Relaxed structures from a DFT study of these cases:
- an O vacancy with added H near the interface of amorphous HfO2 on amorphous InGa3Zn2O8
- an O vacancy near the interface of amorphous HfO2 on amorphous InGa3Zn2O8

They can include metastable forms and reference structures, such as a clean host or a free molecule. Learned potentials proposed many of the starting structures, and made any amorphous part.

A periodic cell (Ga30HHf40In10O159Zn20, charge +1), relaxed in r2SCAN:
260
Lattice="11 0 0 0 11 0 0 0 25.96" pbc="T T T"
O 6.283 8.399 0.001
Ga 0.836 4.856 0.216
O 0.609 1.347 0.357
Ga 1.807 9.358 0.538
O 4.258 0.016 0.658
O 4.501 5.762 0.732
O 0.56 8.031 0.8
O 3.456 8.485 0.921
Zn 4.747 1.914 0.978
O 10.247 5.833 0.969
In 9.682 2.494 1.087
O 7.657 9.999 1.326
Zn 7.262 0.897 1.721
O 1.823 5.548 1.68
O 7.173 5.904 1.692
Zn 7.066 8.006 1.783
In 9.767 9.867 1.796
O 1.023 10.377 1.906
Zn 5.713 4.607 2.045
Ga 1.382 1.332 2.09
Ga 4.508 9.812 2.1
O 3.134 2.072 2.158
O 6.184 2.659 2.152
O 0.564 3.091 2.334
Ga 0.494 6.802 2.282
O 9.044 7.833 2.284
O 9.337 0.894 2.426
In 3.473 6.82 2.447
Ga 8.866 5.63 2.533
O 8.846 3.747 2.589
Zn 2.619 3.889 2.644
O 5.258 8.119 2.87
O 5.752 0.11 2.975
O 1.697 7.879 3.182
O 4.25 4.929 3.335
O 3.337 10.236 3.463
O 10.547 5.836 3.57
Zn 4.064 1.091 3.686
Zn 7.461 2.939 3.672
Ga 1.507 9.71 3.686
Ga 0.158 4.112 3.853
O 1.153 0.808 4.001
O 10.283 9.708 3.971
O 8.093 6.143 4.261
In 9.028 8.023 4.43
In 10.054 0.852 4.451
O 1.891 4.368 4.51
Ga 6.723 10.718 4.467
Ga 5.501 7.878 4.738
O 7.104 8.963 4.701
O 7.965 1.126 4.824
O 3.591 6.972 4.81
O 10.278 2.977 5
Ga 3.493 5.103 5.068
O 3.682 2.096 5.239
O 6.543 3.714 5.158
O 1.661 9.403 5.548
Ga 7.28 5.298 5.649
O 5.841 0.379 5.945
In 1.903 1.278 5.926
O 5.957 6.534 5.912
Ga 2.817 8.111 6.036
Zn 5.003 3.019 6.234
O 9.829 7.908 6.333
O 4.593 8.809 6.312
O 10.838 0.383 6.492
Zn 0.019 9.385 6.565
Ga 7.443 1.295 6.666
Ga 10.495 3.393 6.767
O 3.735 4.67 6.887
O 0.028 5.124 7.029
Ga 4.707 10.506 7.06
O 8.291 5.215 7.231
O 2.987 0.102 7.343
O 1.13 2.677 7.279
Ga 9.722 6.405 7.323
O 9.102 2.388 7.504
Zn 1.865 5.324 7.518
Zn 5.646 7.485 7.532
O 8.283 10.849 7.53
O 6.338 2.475 7.568
O 2.162 7.34 7.561
Ga 9.881 0.697 8.082
O 7.185 8.04 8.539
O 0.428 9.728 8.557
O 5.583 10.624 8.658
In 7.75 3.644 8.776
Ga 2.177 10.364 8.828
Zn 1.903 2.569 8.949
Ga 4.322 4.744 8.989
O 4.6 6.767 9.015
O 10.194 6.918 9.041
Ga 7.321 9.839 8.97
O 3.896 2.879 9.115
Zn 5.463 1.59 9.153
Ga 2.839 7.393 9.344
O 6.148 4.796 9.485
O 2.499 5.434 9.493
O 3.434 9.232 9.556
Ga 10.832 8.495 9.81
O 9.995 0.932 9.935
O 1.985 0.755 9.971
O 9.415 3.981 10.015
O 7.268 2.033 10.1
In 6.513 6.812 10.203
Ga 9.803 5.711 10.375
Ga 8.225 0.413 10.539
O 1.396 7.814 10.563
O 1.366 3.159 10.709
O 6.293 9.034 10.849
Ga 4.636 9.998 10.812
O 4.901 0.86 10.999
O 9.633 9.161 11.032
Zn 0.465 0.277 11.112
O 8.382 6.515 11.181
In 3.228 2.091 11.253
Ga 2.004 4.9 11.323
O 3.723 4.147 11.524
H 6.863 9.474 11.496
O 0.146 5.322 11.563
In 10.424 3.153 11.713
Zn 6.375 2.138 11.808
O 5.442 6.599 11.968
Ga 9.011 7.915 12.239
O 7.561 0.617 12.4
O 0.98 9.902 12.399
Ga 4.998 4.962 12.498
Ga 1.317 8.066 12.475
O 4.251 9.309 12.463
O 10.842 1.358 12.711
O 2.22 6.356 12.797
O 6.184 3.62 12.921
O 2.795 1.088 13
O 10.605 7.41 13.109
Zn 5.685 8.119 13.189
O 1.405 3.766 13.263
O 7.695 8.064 13.482
Zn 10.517 10.435 13.533
O 9.79 4.104 13.603
Zn 3.037 10.226 13.567
Hf 0.28 5.503 13.745
Hf 1.416 2.001 14.075
O 4.435 5.138 14.329
O 2.034 8.421 14.293
Hf 7.271 0.625 14.375
O 8.976 10.593 14.732
Zn 8.3 6.743 14.785
Hf 3.223 6.809 14.777
O 5.579 1.877 14.851
Hf 5.837 3.892 15.031
O 4.976 7.817 14.996
O 7.489 4.948 15.182
O 0.601 10.942 15.189
O 8.342 2.066 15.334
O 1.643 5.576 15.333
O 10.08 5.873 15.444
O 6.034 10.432 15.37
O 3.259 10.433 15.519
O 2.809 2.293 15.576
O 0.052 2.404 15.597
Hf 9.31 3.925 15.705
Hf 9.909 0.81 16.125
Hf 4.431 0.882 16.205
Hf 1.534 9.405 16.186
O 7.753 7.548 16.438
Hf 6.072 8.743 16.564
O 2.642 7.553 16.684
O 10.919 8.054 16.722
O 5.549 3.985 17.017
O 10.969 4.153 17.103
Hf 0.707 6.196 17.068
Hf 1.76 3.003 17.189
O 8.444 4.367 17.529
O 10.099 10.357 17.524
O 5.88 1.171 17.623
O 5.34 7.13 17.662
Hf 9.113 8.449 17.803
O 3.465 1.918 17.939
O 9.446 1.851 17.866
Hf 6.846 5.68 17.883
O 7.475 9.679 17.879
O 2.185 10.039 17.918
O 2.187 4.832 18.037
O 4.895 9.688 17.995
O 0.975 1.686 18.454
Hf 3.59 8.071 18.51
Hf 5.267 2.855 18.793
O 8.173 6.87 18.843
Hf 9.961 3.681 18.883
O 10.699 5.801 18.894
O 1.59 7.53 19.04
Hf 6.373 10.934 19.235
Hf 10.035 0.431 19.254
Hf 2.642 0.48 19.35
O 6.035 4.802 19.449
O 10.09 8.456 19.577
O 6.889 2.111 19.785
O 3.751 6.462 19.755
O 4.599 0.921 20.008
Hf 1.724 5.63 19.952
O 8.326 10.809 20.121
O 8.75 4.54 20.202
O 3.192 9.444 20.151
O 0.736 10.803 20.184
O 0.663 3.883 20.251
O 4.186 3.438 20.437
O 9.806 2.103 20.451
Hf 9.434 6.498 20.485
Hf 0.92 8.789 20.578
O 6.112 9.749 20.956
O 2.312 1.647 21.106
Hf 4.692 5.316 21.218
Hf 7.571 3.261 21.305
O 0.374 6.792 21.299
O 8.061 7.712 21.373
Hf 0.499 2.312 21.536
O 2.583 5.538 21.782
Hf 8.078 9.651 21.837
Hf 4.339 9.05 21.896
Hf 4.173 2.013 21.999
O 6.602 4.903 22.003
O 5.266 7.183 22.035
O 10.259 9.499 21.95
O 2.253 8.425 22.188
O 9.097 5.674 22.439
O 6.19 2.139 22.495
O 4.177 10.975 22.523
O 4.215 3.977 22.913
Hf 7.206 6.686 22.95
O 8.658 2.827 22.956
O 0.428 3.508 23.113
Hf 1.594 6.748 23.107
O 0.404 0.953 23.224
O 7.17 8.724 23.511
O 8.658 10.774 23.511
Hf 10.653 10.165 23.767
Hf 9.609 4.408 23.897
O 3.133 1.734 24.016
O 0.271 8.2 23.972
O 4.256 8.944 24.029
Hf 7.069 2.211 24.408
O 3.089 6.375 24.413
O 0.279 5.797 24.536
O 5.776 5.971 24.471
Hf 3.889 10.885 24.561
O 6.037 0.327 24.677
Hf 1.234 2.21 24.655
O 8.479 6.54 24.703
Hf 4.111 4.498 24.797
O 1.887 10.289 24.933
O 8.007 3.922 25.102
Hf 7.467 9.987 25.161
O 5.396 3.02 25.404
Hf 10.16 7.369 25.424
Hf 4.629 7.473 25.358
O 10.646 3.508 25.522
O 2.301 3.841 25.485
O 9.585 9.429 25.532
Zn 7.182 5.5 25.805
O 8.17 1.29 25.883

A periodic cell (Ga30HHf40In10O159Zn20, charge +2, net moment 1 μB), relaxed in r2SCAN:
260
Lattice="11 0 0 0 11 0 0 0 25.96" pbc="T T T"
Ga 0.82 4.859 0.193
O 0.584 1.32 0.328
Ga 1.801 9.341 0.524
O 4.281 0 0.658
O 4.493 5.759 0.702
O 0.563 8.007 0.787
O 3.454 8.477 0.912
Zn 4.738 1.904 0.971
O 10.226 5.824 0.956
In 9.661 2.474 1.066
O 7.634 9.991 1.329
Zn 7.243 0.88 1.739
O 1.805 5.538 1.657
O 7.155 5.882 1.68
Zn 7.049 7.991 1.774
In 9.746 9.851 1.793
O 1.005 10.357 1.89
Zn 5.698 4.587 2.02
Ga 1.362 1.302 2.065
O 3.115 2.044 2.143
Ga 4.511 9.799 2.106
O 6.173 2.638 2.156
O 0.526 3.047 2.303
Ga 0.478 6.782 2.273
O 9.022 7.815 2.267
O 9.309 0.877 2.426
In 3.463 6.816 2.416
Ga 8.846 5.609 2.511
O 8.846 3.724 2.598
Zn 2.577 3.869 2.577
O 5.26 8.103 2.869
O 5.747 0.091 3.02
O 1.678 7.853 3.182
O 4.216 4.912 3.278
O 3.319 10.216 3.449
O 10.521 5.817 3.557
Zn 4.047 1.081 3.674
Zn 7.443 2.93 3.675
Ga 1.492 9.685 3.668
Ga 0.102 4.072 3.812
O 1.135 0.779 3.99
O 10.284 9.667 3.961
O 8.068 6.109 4.249
In 10.039 0.826 4.431
O 1.844 4.315 4.434
In 9.025 7.978 4.412
Ga 6.716 10.68 4.506
Ga 5.51 7.831 4.739
O 7.105 8.921 4.72
O 3.593 6.965 4.782
O 7.97 1.065 4.884
O 10.252 2.953 5.001
Ga 3.428 5.082 4.98
O 6.547 3.659 5.189
O 3.708 1.977 5.296
O 1.679 9.404 5.548
Ga 7.286 5.253 5.647
In 1.905 1.174 5.917
O 5.956 6.48 5.913
O 5.903 0.284 6.049
Ga 2.818 8.088 6.021
Zn 4.949 3.066 6.273
O 9.852 7.834 6.31
O 10.765 0.291 6.45
O 4.595 8.747 6.358
Zn 0.013 9.326 6.522
Ga 7.456 1.277 6.713
O 3.678 4.628 6.742
Ga 10.505 3.337 6.764
O 0.088 5.041 7.102
Ga 4.695 10.446 7.092
O 8.321 5.163 7.227
O 1.043 2.468 7.331
Ga 9.777 6.334 7.308
O 2.992 0.052 7.38
O 9.098 2.321 7.511
Zn 1.964 5.286 7.507
O 6.329 2.465 7.596
O 2.188 7.318 7.566
Zn 5.522 7.304 7.552
O 8.262 10.83 7.738
Ga 9.95 0.654 8.087
O 7.108 7.949 8.507
O 0.4 9.756 8.545
O 5.554 10.582 8.735
In 7.765 3.619 8.773
Zn 1.916 2.579 8.945
Ga 7.256 9.722 8.916
Ga 2.167 10.328 8.855
O 10.174 6.922 9.026
Zn 5.464 1.594 9.146
O 3.892 2.878 9.149
O 4.588 6.681 9.14
Ga 4.318 4.702 9.45
Ga 2.805 7.365 9.365
O 2.442 5.434 9.545
O 3.428 9.194 9.59
O 6.205 4.73 9.66
Ga 10.777 8.528 9.789
O 10.041 0.909 9.946
O 2.031 0.744 9.978
O 9.425 3.966 10.017
O 7.32 1.949 10.089
In 6.564 6.786 10.222
Ga 9.817 5.706 10.355
O 1.339 7.849 10.549
Ga 8.356 0.464 10.638
O 1.409 3.149 10.733
Ga 4.705 10.035 10.729
O 6.464 9.172 10.755
O 9.41 9.175 10.862
O 4.932 0.909 11.002
Zn 0.544 0.354 11.149
O 8.408 6.491 11.205
In 3.237 2.084 11.271
O 3.821 4.247 11.416
Ga 1.99 4.904 11.384
H 6.911 9.542 11.533
O 0.134 5.316 11.568
In 10.433 3.185 11.732
Zn 6.405 2.152 11.789
O 5.496 6.659 11.991
Ga 9.006 7.944 12.204
O 0.736 9.86 12.312
O 7.601 0.606 12.405
O 4.439 9.398 12.428
Ga 5.074 5.012 12.516
Ga 1.293 8.098 12.46
O 10.837 1.398 12.722
O 2.216 6.382 12.775
O 6.193 3.617 12.915
O 2.753 1.026 12.98
O 10.587 7.423 13.077
O 1.465 3.797 13.242
Zn 5.754 8.158 13.236
O 7.731 8.118 13.479
O 9.82 4.114 13.614
Zn 3.259 10.229 13.621
Zn 10.477 10.468 13.573
Hf 0.274 5.535 13.747
Hf 1.431 2.019 14.084
O 2.103 8.501 14.205
O 4.447 5.167 14.307
Hf 7.277 0.653 14.397
Hf 3.229 6.847 14.754
Zn 8.317 6.782 14.789
O 8.968 10.62 14.78
O 5.589 1.902 14.855
Hf 5.845 3.916 15.047
O 4.978 7.853 14.995
O 7.496 4.973 15.143
O 0.617 10.983 15.177
O 8.352 2.098 15.337
O 1.643 5.632 15.316
O 10.078 5.91 15.433
O 6.044 10.457 15.372
O 3.294 10.458 15.541
O 2.825 2.322 15.564
O 0.074 2.439 15.591
Hf 9.311 3.961 15.711
Hf 9.924 0.852 16.143
Hf 4.446 0.923 16.233
Hf 1.546 9.442 16.178
O 7.754 7.585 16.432
O 2.648 7.603 16.648
Hf 6.075 8.777 16.585
O 10.93 8.097 16.698
O 5.55 4.011 17.014
O 10.973 4.191 17.093
Hf 0.715 6.237 17.075
Hf 1.764 3.038 17.186
O 8.437 4.405 17.513
O 10.101 10.393 17.529
O 5.896 1.202 17.629
O 5.337 7.158 17.66
Hf 9.118 8.484 17.798
O 3.471 1.95 17.935
O 9.447 1.888 17.866
Hf 6.846 5.716 17.902
O 7.475 9.706 17.888
O 2.169 10.081 17.902
O 2.192 4.869 18.023
O 4.89 9.721 18.002
O 0.978 1.72 18.44
Hf 3.584 8.095 18.508
Hf 5.27 2.884 18.806
O 8.171 6.908 18.838
Hf 9.963 3.715 18.881
O 10.692 5.832 18.881
O 1.584 7.549 19.007
Hf 10.027 0.461 19.264
Hf 6.374 10.962 19.254
Hf 2.639 0.51 19.352
O 6.018 4.833 19.447
O 10.092 8.485 19.567
O 6.889 2.135 19.791
O 3.744 6.496 19.758
O 4.598 0.944 20.005
Hf 1.722 5.656 19.95
O 3.176 9.467 20.138
O 8.325 10.836 20.131
O 0.661 3.909 20.235
O 8.732 4.568 20.177
O 0.732 10.833 20.177
O 4.181 3.459 20.437
O 9.801 2.138 20.45
Hf 9.432 6.519 20.481
Hf 0.916 8.816 20.573
O 6.111 9.768 20.96
O 2.311 1.675 21.097
Hf 4.685 5.334 21.225
Hf 7.581 3.278 21.314
O 0.375 6.814 21.282
O 8.065 7.729 21.369
Hf 0.499 2.338 21.536
O 2.577 5.552 21.776
Hf 8.08 9.665 21.844
Hf 4.33 9.063 21.891
O 10.265 9.518 21.945
Hf 4.171 2.031 22.006
O 6.597 4.914 21.997
O 5.267 7.2 22.029
O 2.248 8.439 22.179
O 9.096 5.67 22.416
O 6.188 2.155 22.491
O 4.164 10.988 22.516
O 4.209 3.99 22.91
Hf 7.207 6.695 22.941
O 8.655 2.835 22.964
O 0.425 3.526 23.109
Hf 1.587 6.762 23.104
O 0.407 0.962 23.206
O 7.185 8.727 23.513
O 8.663 10.784 23.516
Hf 10.656 10.178 23.769
Hf 9.594 4.425 23.906
O 3.132 1.741 24.017
O 0.257 8.207 23.965
O 4.258 8.953 24.015
Hf 7.062 2.211 24.409
O 3.081 6.382 24.401
O 0.27 5.804 24.526
O 5.774 5.975 24.452
Hf 1.225 2.213 24.647
Hf 3.888 10.89 24.558
O 6.03 0.329 24.658
O 8.484 6.506 24.684
Hf 4.1 4.502 24.8
O 1.889 10.281 24.925
O 8.006 3.908 25.123
Hf 7.462 9.996 25.166
Hf 4.629 7.477 25.338
O 5.387 3.022 25.407
Hf 10.147 7.375 25.42
O 10.639 3.501 25.512
O 2.292 3.84 25.483
O 9.577 9.428 25.536
Zn 7.165 5.493 25.789
O 8.151 1.271 25.883
O 6.286 8.39 25.948

A periodic cell (Ga30HHf40In10O159Zn20, charge +3), relaxed in r2SCAN:
260
Lattice="11 0 0 0 11 0 0 0 25.96" pbc="T T T"
Ga 0.907 4.82 0.211
O 0.661 1.3 0.308
Ga 1.861 9.326 0.518
O 4.313 10.978 0.647
O 4.556 5.727 0.726
O 0.616 7.998 0.808
O 3.504 8.45 0.9
Zn 4.803 1.877 0.973
O 10.318 5.797 0.951
In 9.733 2.45 1.051
O 7.714 9.942 1.339
Zn 7.312 0.842 1.739
O 1.881 5.489 1.691
O 7.21 5.854 1.713
Zn 7.104 7.952 1.771
In 9.818 9.808 1.79
O 1.077 10.346 1.89
Ga 1.427 1.288 2.057
O 3.18 2.021 2.147
Zn 5.742 4.563 2.061
Ga 4.548 9.766 2.083
O 6.233 2.615 2.162
O 0.612 3.031 2.311
Ga 0.554 6.753 2.279
O 9.072 7.752 2.279
O 9.367 0.853 2.413
In 3.519 6.763 2.433
Ga 8.925 5.593 2.522
O 8.921 3.709 2.558
Zn 2.673 3.831 2.664
O 5.279 8.065 2.861
O 5.798 0.057 2.98
O 1.759 7.831 3.174
O 4.279 4.89 3.37
O 3.388 10.173 3.461
Zn 7.552 2.901 3.641
O 10.614 5.781 3.56
Zn 4.097 1.033 3.659
Ga 1.559 9.662 3.667
Ga 0.188 4.045 3.831
O 10.323 9.626 3.94
O 1.187 0.752 3.995
O 8.184 6.046 4.298
In 10.079 0.775 4.415
In 9.035 7.969 4.411
O 1.923 4.223 4.544
Ga 6.749 10.661 4.479
Ga 5.499 7.85 4.718
O 7.115 8.902 4.706
O 8.017 0.996 4.907
O 3.582 6.909 4.861
O 10.276 2.904 4.956
Ga 3.474 5.048 5.115
O 6.669 3.581 5.179
O 3.752 1.965 5.258
O 1.677 9.358 5.534
Ga 7.263 5.227 5.624
In 1.919 1.271 5.896
O 5.991 6.508 5.861
O 5.896 0.278 6
Ga 2.816 8.068 6.044
Zn 5.079 2.961 6.173
O 4.59 8.767 6.34
O 10.74 0.264 6.441
O 9.747 7.888 6.365
Zn 0.035 9.298 6.519
Ga 7.449 1.215 6.725
Ga 10.45 3.284 6.723
O 4.017 4.565 6.833
O 10.849 5.06 6.962
Ga 4.663 10.483 7.049
O 1.018 2.519 7.302
O 8.129 5.205 7.311
Ga 9.547 6.369 7.305
O 2.963 0.086 7.353
O 9.053 2.276 7.482
Zn 5.601 7.381 7.484
O 6.322 2.386 7.628
O 2.143 7.419 7.633
O 8.185 10.775 7.823
Zn 1.29 5.687 7.946
Ga 9.892 0.571 8.048
O 0.434 9.69 8.503
O 7.078 7.926 8.609
Ga 4.271 4.717 8.747
O 5.51 10.63 8.698
In 7.747 3.563 8.787
Ga 2.147 10.362 8.837
Ga 7.178 9.707 8.94
Zn 1.826 2.588 8.953
O 4.57 6.702 8.985
O 10.342 6.795 8.972
Zn 5.293 1.652 9.111
O 3.77 2.935 9.145
Ga 2.873 7.458 9.406
O 6.06 4.636 9.482
O 2.426 5.511 9.509
O 3.442 9.264 9.609
O 10.031 0.715 9.838
Ga 10.785 8.498 9.757
O 1.968 0.769 9.969
O 9.424 3.914 10.02
O 7.376 1.945 10.168
In 6.453 6.595 10.173
Ga 9.778 5.658 10.334
O 1.36 7.914 10.586
O 1.298 3.219 10.716
O 9.31 9.044 10.682
Ga 4.719 10.142 10.716
O 6.587 9.568 10.767
O 4.787 1.023 10.97
Ga 8.677 0.982 11.061
O 8.327 6.424 11.109
Zn 0.522 0.351 11.165
In 3.073 2.159 11.344
Ga 1.974 4.993 11.296
H 6.939 10.166 11.474
O 0.128 5.394 11.557
Zn 6.243 2.191 11.723
O 3.597 4.167 11.701
In 10.461 3.292 11.888
O 5.381 6.626 11.944
Ga 8.908 7.914 12.092
O 10.046 1.29 12.338
O 0.453 9.859 12.327
O 7.343 0.553 12.391
O 4.447 9.521 12.424
Ga 1.167 8.139 12.49
Ga 4.951 4.985 12.57
O 2.145 6.401 12.79
O 2.298 1.018 12.899
O 6.097 3.573 12.969
O 10.47 7.424 13.073
Zn 5.729 8.19 13.141
O 1.091 3.621 13.371
O 7.678 8.044 13.414
Zn 3.134 10.306 13.539
O 9.557 4.351 13.556
Zn 10.207 10.477 13.576
Hf 0.216 5.56 13.757
O 2.056 8.587 14.161
Hf 7.008 0.739 14.362
Hf 1.352 1.94 14.441
O 4.419 5.18 14.391
Zn 8.282 6.745 14.736
Hf 3.189 6.891 14.712
O 8.684 10.663 14.76
O 4.962 7.876 14.93
O 5.282 1.831 14.968
Hf 5.76 3.84 15.108
O 0.365 0.023 15.185
O 10.519 2.371 15.222
O 7.354 5.03 15.276
O 1.609 5.713 15.266
O 7.96 2.193 15.37
O 5.944 10.413 15.363
O 2.983 10.78 15.419
O 10.068 5.874 15.502
Hf 9.203 3.96 15.63
O 2.491 2.687 15.783
Hf 9.623 0.839 16.129
Hf 1.442 9.494 16.181
O 7.808 7.592 16.402
Hf 4.519 0.595 16.453
Hf 6.095 8.698 16.513
O 2.608 7.694 16.588
O 10.902 8.097 16.707
O 0.103 4.014 17.041
Hf 0.687 6.216 17.029
O 5.524 3.98 17.073
O 8.489 4.386 17.515
O 10.051 10.384 17.519
Hf 1.926 3.154 17.609
O 5.35 7.176 17.646
O 4.726 9.785 17.65
O 6.057 1.167 17.698
Hf 6.873 5.683 17.833
Hf 9.1 8.475 17.83
O 9.427 1.869 17.874
O 2.142 10.086 17.891
O 3.564 1.842 17.988
O 2.277 5.102 17.998
O 7.406 9.652 17.952
O 1 1.61 18.529
Hf 3.565 8.111 18.454
Hf 5.391 2.848 18.838
Hf 9.993 3.681 18.821
O 10.722 5.791 18.84
O 8.181 6.865 18.823
O 1.609 7.606 19.04
Hf 10.204 0.474 19.231
Hf 6.585 0.035 19.363
Hf 2.743 0.421 19.417
O 6.086 4.83 19.427
O 10.101 8.442 19.59
O 7.027 2.144 19.845
O 3.788 6.532 19.764
O 4.743 0.929 20.04
O 0.895 3.827 20.01
Hf 1.775 5.717 19.955
O 3.376 9.469 20.077
O 8.818 4.533 20.167
O 0.834 10.766 20.238
O 8.492 10.845 20.172
O 9.922 2.152 20.442
O 4.242 3.439 20.414
Hf 9.452 6.477 20.462
Hf 0.896 8.777 20.623
O 6.239 9.764 20.982
O 2.421 1.63 21.096
Hf 4.748 5.326 21.19
O 0.399 6.75 21.294
Hf 7.697 3.291 21.373
O 8.131 7.692 21.388
Hf 0.621 2.357 21.498
O 2.64 5.525 21.766
Hf 4.431 9.03 21.876
Hf 8.19 9.633 21.872
Hf 4.274 2.009 22.012
O 6.647 4.896 21.991
O 5.348 7.173 22.035
O 10.344 9.455 21.99
O 2.333 8.393 22.116
O 9.122 5.598 22.407
O 6.28 2.138 22.507
O 4.248 10.954 22.507
O 4.283 3.972 22.896
O 8.74 2.804 23.014
Hf 7.271 6.661 22.957
O 0.506 3.536 23.06
Hf 1.673 6.73 23.11
O 0.485 0.958 23.166
O 7.283 8.695 23.532
O 8.757 10.762 23.534
Hf 10.761 10.17 23.799
Hf 9.661 4.415 23.935
O 3.211 1.714 24.003
O 0.372 8.189 23.982
O 4.32 8.915 24.006
Hf 7.137 2.178 24.43
O 3.159 6.35 24.4
O 0.353 5.778 24.525
O 5.85 5.945 24.474
Hf 3.958 10.857 24.545
Hf 1.302 2.196 24.623
O 6.097 0.293 24.664
O 8.573 6.451 24.691
Hf 4.182 4.469 24.79
O 1.936 10.263 24.909
O 8.086 3.87 25.165
Hf 7.542 9.972 25.175
O 5.457 2.989 25.405
Hf 10.236 7.344 25.416
Hf 4.69 7.449 25.351
O 10.728 3.472 25.498
O 2.368 3.818 25.464
O 9.664 9.4 25.54
Zn 7.238 5.457 25.821
O 8.22 1.22 25.891
O 6.341 8.374 25.954
